Relaxed structures: CdS0.375Se0.5625Te0.0625/Zn0.75Cd0.25Se0.25Te0.75 on ZnTe(001)

Each layer is strained to the substrate's lattice, and an alloy is one quasirandom cell.

Bulk Zn0.75Cd0.25Se0.25Te0.75, strained in its (001) plane (4 Cd, 4 Se, 12 Te and 12 Zn atoms), relaxed in r2SCAN+rVV10:
32
Lattice="8.6083 0 0 0 8.6083 0 0 0 12.1705" pbc="T T T"
Cd 0.008 4.316 0.489
Zn 0.083 8.574 0.608
Zn 4.278 4.337 0.666
Cd 4.211 8.583 0.814
Te 2.197 4.399 2.222
Te 6.393 4.402 2.215
Se 1.988 8.482 2.222
Te 6.603 8.516 2.228
Cd 2.136 2.049 3.72
Zn 2.129 6.535 3.758
Cd 6.452 2.15 3.853
Zn 6.462 6.468 3.858
Te 0.027 6.477 5.359
Te 4.267 6.506 5.359
Te 0.039 2.128 5.535
Te 4.252 2.132 5.549
Zn 0.023 4.345 6.888
Zn 4.283 4.361 6.945
Zn 0.094 8.566 6.988
Zn 4.207 8.575 7.03
Te 2.111 4.322 8.447
Te 6.503 4.319 8.432
Se 2.132 8.595 8.421
Te 6.474 8.596 8.415
Zn 2.072 2.045 9.843
Zn 2.065 6.567 9.841
Zn 6.569 2.129 9.938
Zn 6.572 6.48 9.938
Se 0.048 1.999 11.305
Te 4.288 2.204 11.313
Te 4.288 6.411 11.262
Se 0.045 6.599 11.271

A superlattice of the two layers (32 Cd, 9 S, 18 Se, 21 Te and 16 Zn atoms), relaxed in r2SCAN:
96
Lattice="8.6083 0 0 0 8.6083 0 0 0 36.1996" pbc="T T T"
Cd 4.221 4.378 0.689
Cd 4.307 8.576 0.825
Cd 0.08 4.397 0.888
Cd 8.599 8.528 0.912
Se 6.394 4.322 2.223
S 2.184 8.598 2.243
S 6.417 8.602 2.25
S 2.215 4.322 2.261
Cd 2.187 2.149 3.627
Cd 2.269 6.465 3.629
Cd 6.426 2.104 3.694
Cd 6.326 6.515 3.689
Se 0.023 2.125 5.156
Se 4.284 2.13 5.243
Te 0.013 6.47 5.222
Se 4.277 6.48 5.319
Cd 4.24 0.027 6.849
Cd 0.068 0.102 6.844
Cd 0.001 4.188 6.779
Cd 4.302 4.28 6.777
S 2.144 0.014 8.301
Se 6.468 0.012 8.289
Se 2.142 4.286 8.306
Se 6.466 4.284 8.301
Cd 2.086 6.517 9.736
Cd 2.091 2.087 9.761
Cd 6.532 2.143 9.829
Cd 6.534 6.458 9.802
S 0.028 2.112 11.24
Se 4.29 2.134 11.196
S 0.027 6.479 11.244
Se 4.29 6.455 11.211
Cd 0.062 4.292 12.568
Cd 4.307 0.008 12.713
Cd 4.259 4.278 12.698
Cd 0.01 8.604 12.682
S 2.159 0.026 14.071
S 6.46 0.033 14.062
S 2.123 4.245 14.064
Se 6.502 4.243 14.088
Cd 2.206 6.432 15.354
Cd 6.397 6.512 15.437
Cd 2.143 2.139 15.516
Cd 6.475 2.062 15.61
Se 4.277 6.357 16.984
Te 0.029 6.562 17.047
Se 0.039 1.978 17.131
Se 4.28 2.24 17.088
Zn 4.295 4.34 18.388
Cd 8.576 4.212 18.52
Cd 4.202 8.561 18.47
Zn 0.099 0.028 18.631
Te 2.273 4.396 20.044
Te 6.302 4.4 20.088
Se 2.084 8.495 20.066
Te 6.509 8.529 20.05
Cd 2.199 2.064 21.546
Zn 2.156 6.528 21.571
Cd 6.387 2.14 21.694
Zn 6.437 6.489 21.683
Te 0.029 6.478 23.127
Te 4.263 6.513 23.189
Te 0.037 2.135 23.286
Te 4.242 2.142 23.423
Zn 0.022 4.343 24.657
Zn 0.092 8.577 24.739
Zn 4.281 4.388 24.769
Zn 4.204 8.57 24.847
Te 2.096 4.328 26.226
Te 6.512 4.328 26.205
Se 2.114 8.594 26.189
Te 6.486 8.594 26.177
Zn 2.075 2.043 27.595
Zn 2.046 6.572 27.604
Zn 6.571 2.128 27.68
Zn 6.569 6.488 27.701
Se 0.048 1.998 29.031
Te 4.29 2.203 29.045
Te 4.279 6.428 29.004
Se 0.037 6.599 29.015
Cd 0.031 4.307 30.372
Zn 4.27 4.338 30.547
Zn 0.079 8.579 30.484
Cd 4.232 8.597 30.733
Te 2.194 4.399 32.11
Te 6.406 4.414 32.052
Se 1.974 8.499 32.08
Te 6.629 8.541 32.12
Cd 2.065 2.043 33.599
Zn 2.091 6.567 33.604
Cd 6.511 2.2 33.717
Zn 6.473 6.459 33.694
Te 4.263 6.531 35.109
Te 0.009 6.465 35.211
Te 4.256 2.124 35.302
Te 0.027 2.153 35.472
